Relaxed structures: P63mc MgTe(10-10) on I4/mmm Tb2O2Te(101)

3 cells of MgTe(10-10) on 4 of Tb2O2Te(101), with [1-213] along [13-1]; the film is strained by +0.9% and −0.4% in the plane and −0.3% along its normal. The learned potential PET-MAD placed the film on the substrate, for up to three pairs of terminations. DFT then relaxed up to 6 Å on each side of the interface, with the rest of the substrate held and the rest of the film rigid, and the same atoms of each slab alone.

The interface (30 Mg, 48 O, 48 Tb and 54 Te atoms), relaxed in r2SCAN+rVV10:
180
Lattice="-5.8756 6.5192 0 -9.7927 -6.5192 0 0 0 53.76" pbc="T T F"
Tb -9.792 -4.946 6.899
O -11.751 -3.994 6.903
O -7.834 -3.994 6.903
Tb -11.75 1.574 6.899
Tb -7.833 1.574 6.899
Tb -3.916 1.574 6.899
O -9.792 2.525 6.903
O -5.875 2.525 6.903
Te -13.713 -0.761 7.868
Te -9.796 -0.761 7.868
Te -5.879 -0.761 7.868
Te -1.962 -0.761 7.868
O -9.793 -4.236 8.869
O -11.751 2.284 8.869
O -7.834 2.284 8.869
O -3.917 2.284 8.869
Tb -11.751 -3.194 9.059
Tb -7.834 -3.194 9.059
Tb -9.793 3.325 9.059
Tb -5.876 3.325 9.059
Tb -9.793 -5.868 10.405
Tb -11.751 0.651 10.405
Tb -7.834 0.651 10.405
Tb -3.917 0.651 10.405
O -7.834 -4.78 10.677
O -9.792 1.739 10.677
O -5.875 1.739 10.677
O -1.958 1.739 10.677
Te -13.71 -1.812 11.601
Te -9.793 -1.812 11.601
Te -5.876 -1.812 11.601
Te -7.834 4.707 11.601
O -9.793 -5.366 12.535
O -11.751 1.153 12.535
O -7.834 1.153 12.535
O -3.917 1.153 12.535
Tb -11.751 -4.32 12.864
Tb -7.834 -4.32 12.864
Tb -9.793 2.199 12.864
Tb -5.876 2.199 12.864
Tb -11.751 -0.481 14.074
Tb -7.834 -0.481 14.074
Tb -3.917 -0.481 14.074
Tb -5.876 6.038 14.074
O -13.71 0.565 14.403
O -9.793 0.565 14.403
O -5.876 0.565 14.403
O -1.959 0.565 14.403
Te -9.793 -2.989 15.337
Te -5.876 -2.989 15.337
Te -7.834 3.53 15.337
Te -3.917 3.53 15.337
O -11.751 -0.023 16.271
O -7.834 -0.023 16.271
O -3.917 -0.023 16.271
O -5.876 6.496 16.271
Tb -13.71 1.022 16.601
Tb -9.793 1.022 16.601
Tb -5.876 1.022 16.601
Tb -1.958 1.022 16.601
Tb -11.751 -1.657 17.81
Tb -7.834 -1.658 17.81
Tb -3.917 -1.657 17.81
Tb -5.876 4.862 17.81
O -13.71 -0.612 18.139
O -9.793 -0.612 18.139
O -5.876 -0.612 18.139
O -1.958 -0.612 18.139
Te -9.793 -4.166 19.073
Te -11.751 2.354 19.073
Te -7.834 2.354 19.073
Te -3.917 2.354 19.073
O -11.751 -1.2 20.007
O -7.834 -1.2 20.007
O -3.917 -1.2 20.007
O -5.876 5.319 20.007
Tb -13.71 -0.154 20.337
Tb -9.793 -0.154 20.337
Tb -5.876 -0.154 20.337
Tb -1.958 -0.154 20.337
Tb -11.751 -2.834 21.546
Tb -7.834 -2.834 21.546
Tb -9.793 3.685 21.546
Tb -5.876 3.685 21.546
O -13.71 -1.789 21.875
O -9.793 -1.789 21.875
O -5.876 -1.789 21.875
O -7.834 4.731 21.875
Te -9.831 -5.326 22.738
Te -7.852 1.23 22.687
Te -11.769 1.18 22.857
Te -3.929 1.139 23.066
O -7.837 -2.392 23.722
O -11.765 -2.35 23.745
O -3.907 -2.363 23.765
O -5.87 4.136 23.78
Tb -9.777 -1.276 24.027
Tb -5.902 -1.299 24.013
Tb -13.712 -1.288 24.065
Tb -7.819 5.185 24.081
Tb -11.741 -3.943 25.318
Tb -9.828 2.515 25.324
Tb -7.834 -3.954 25.369
Tb -5.852 2.584 25.436
O -9.806 -2.909 25.56
O -5.845 -2.887 25.576
O -7.882 3.58 25.681
O -3.878 3.651 25.684
Te -7.759 0.073 26.25
Te -9.756 -6.402 26.469
Te -11.706 0.085 26.607
Te -3.826 0.085 27.124
O -7.823 -3.159 27.434
O -5.822 3.237 27.546
O -11.702 -3.391 27.551
Tb -9.741 -2.169 27.612
Tb -5.945 -2.183 27.624
O -9.993 2.98 27.632
Tb -3.9 4.189 27.822
Tb -7.878 3.838 27.858
Mg -1.486 1.519 28.602
Mg -10.521 1.577 28.977
Te -7.934 1.092 29.872
Mg -4.045 -0.06 30.007
Te -7.147 5.644 30.32
Te -9.828 -3.237 30.451
Te -12.275 -0.093 30.595
Te -5.331 -2.377 30.821
Te -3.869 2.522 30.855
Mg -8.884 -5.674 31.193
Mg -7.936 -1.365 31.21
Mg -6.558 3 31.284
Mg -11.526 -0.233 33.353
Mg -4.322 -2.415 33.541
Mg -2.908 1.969 33.502
Te -10.035 -5.431 33.727
Te -8.827 -1.017 33.764
Te -7.533 3.308 33.795
Mg -8.447 -3.522 34.91
Te -12.952 -2.153 34.909
Te -4.465 0.02 34.909
Mg -7.141 0.824 34.91
Te -11.647 2.193 34.909
Mg -5.836 5.171 34.91
Te -9.365 -3.249 37.532
Mg -12.038 -2.429 37.53
Mg -3.551 -0.256 37.53
Te -8.059 1.097 37.532
Mg -10.732 1.917 37.53
Te -6.753 5.443 37.532
Mg -9.1 -5.695 38.842
Te -5.118 -2.153 38.842
Mg -7.794 -1.349 38.842
Te -12.3 0.02 38.842
Te -3.812 2.193 38.842
Mg -6.489 2.998 38.842
Te -10.017 -5.422 41.464
Mg -4.204 -2.429 41.462
Te -8.712 -1.076 41.464
Mg -11.385 -0.256 41.462
Mg -2.898 1.917 41.462
Te -7.406 3.271 41.464
Mg -8.41 -3.535 42.715
Mg -7.105 0.811 42.715
Mg -5.799 5.157 42.715
Te -12.916 -2.165 42.806
Te -4.429 0.008 42.806
Te -11.61 2.181 42.806
Te -9.288 -3.276 45.369
Te -7.983 1.07 45.369
Te -6.677 5.417 45.369
Mg -12.041 -2.438 45.505
Mg -3.554 -0.265 45.505
Mg -10.735 1.908 45.505
Mg -7.282 -1.509 46.045
Mg -14.463 0.664 46.045
Mg -5.976 2.837 46.045
Te -4.878 -2.237 46.925
Te -12.059 -0.064 46.925
Te -3.572 2.109 46.925

The strained slab of P63mc MgTe(10-10) alone (30 Mg and 30 Te atoms), relaxed in r2SCAN+rVV10:
60
Lattice="-5.8756 6.5192 0 -9.7927 -6.5192 0 0 0 30.72" pbc="T T F"
Te -9.144 -3.29 6.621
Te -7.84 1.056 6.621
Te -6.534 5.401 6.62
Mg -11.548 -2.562 7.504
Mg -3.061 -0.388 7.506
Mg -10.242 1.787 7.503
Mg -9.127 -5.665 8.039
Mg -7.82 -1.318 8.039
Mg -6.515 3.027 8.039
Te -5.066 -2.152 8.178
Te -12.249 0.02 8.178
Te -3.761 2.192 8.178
Te -10.003 -5.4 10.742
Te -8.697 -1.054 10.742
Te -7.392 3.293 10.743
Mg -4.188 -2.411 10.833
Mg -11.369 -0.239 10.833
Mg -2.882 1.935 10.832
Mg -8.473 -3.492 12.085
Te -12.979 -2.124 12.084
Te -4.492 0.049 12.084
Mg -7.168 0.854 12.085
Te -11.673 2.223 12.084
Mg -5.862 5.2 12.085
Te -9.391 -3.219 14.707
Mg -12.064 -2.399 14.705
Mg -3.577 -0.226 14.705
Te -8.085 1.127 14.707
Mg -10.759 1.947 14.705
Te -6.779 5.473 14.707
Mg -9.126 -5.665 16.017
Te -5.144 -2.124 16.017
Mg -7.821 -1.319 16.017
Te -12.326 0.049 16.017
Te -3.839 2.223 16.017
Mg -6.515 3.027 16.017
Te -10.044 -5.392 18.639
Mg -4.23 -2.399 18.637
Te -8.738 -1.046 18.639
Mg -11.411 -0.226 18.637
Mg -2.924 1.947 18.637
Te -7.432 3.3 18.639
Mg -8.437 -3.506 19.89
Mg -7.131 0.84 19.89
Mg -5.825 5.186 19.89
Te -12.942 -2.135 19.981
Te -4.455 0.038 19.981
Te -11.636 2.211 19.981
Te -9.315 -3.246 22.544
Te -8.009 1.1 22.544
Te -6.703 5.446 22.544
Mg -12.067 -2.408 22.68
Mg -3.58 -0.235 22.68
Mg -10.761 1.938 22.68
Mg -7.309 -1.48 23.22
Mg -14.49 0.693 23.22
Mg -6.003 2.866 23.22
Te -4.904 -2.208 24.099
Te -12.085 -0.035 24.099
Te -3.598 2.138 24.099
